Relaxed structures: P-3m1 La2O2S(0001) on P-3m1 Ge2As2Te5(0001)

1 cell of La2O2S(0001) on 1 of Ge2As2Te5(0001), with [1-210] along [11-20]; the film is strained by +1.7% and +1.7% in the plane and −1.4% along its normal. The learned potential PET-MAD placed the film on the substrate, for up to three pairs of terminations. DFT then relaxed up to 6 Å on each side of the interface, with the rest of the substrate held and the rest of the film rigid, and the same atoms of each slab alone.

The interface (4 As, 4 Ge, 6 La, 6 O, 3 S and 10 Te atoms), relaxed in r2SCAN+rVV10:
33
Lattice="4.111 0 0 -2.0555 3.5602 0 0 0 64.8" pbc="T T F"
Te 2.057 1.187 6.514
As 0.001 0.002 8.079
Te 0.004 2.375 9.904
Ge 2.055 1.187 11.602
Te 0 0 13.376
Ge 0 2.373 15.149
Te 2.055 1.187 16.851
As 0 0 18.717
Te 0 2.373 20.251
Te 2.055 1.187 23.386
As 0 0 24.92
Te 0 2.373 26.786
Ge 2.055 1.187 28.488
Te 0 0 30.261
Ge 0 2.373 32.035
Te 2.077 1.153 33.755
As -0.073 0.127 35.608
Te 0.018 2.374 37.159
O 2.231 0.824 39.719
La 2.226 3.191 40.228
S 0.173 2.003 42.147
La 2.229 0.811 44.059
O 2.23 3.184 44.679
O 2.23 0.811 46.442
La 2.23 3.184 47.061
S 0.175 1.997 48.978
La 2.23 0.811 50.895
O 2.23 3.184 51.514
O 2.23 0.811 53.277
La 2.229 3.175 53.894
S 0.172 1.992 55.83
La 2.23 0.802 57.773
O 2.23 3.176 58.318

The strained slab of P-3m1 La2O2S(0001) alone (6 La, 6 O and 3 S atoms), relaxed in r2SCAN+rVV10:
15
Lattice="4.111 0 0 -2.0555 3.5602 0 0 0 32" pbc="T T F"
O 2.238 0.771 6.694
La 2.238 3.145 7.238
S 0.184 1.958 9.16
La 2.241 0.772 11.077
O 2.24 3.145 11.701
O 2.24 0.772 13.464
La 2.24 3.145 14.083
S 0.184 1.958 16
La 2.24 0.771 17.917
O 2.24 3.145 18.536
O 2.24 0.772 20.299
La 2.239 3.136 20.916
S 0.182 1.953 22.853
La 2.24 0.763 24.796
O 2.24 3.137 25.34
